Relaxed crystal structures

ZnS (P63mc), relaxed in r2SCANh:
{"group": "P6_3mc", "cell": {"a": 3.808, "c": 6.243}, "sites": [["Zn", "2b", "1/3", "2/3", 0], ["S", "2b", "1/3", "2/3", 0.3744]]}
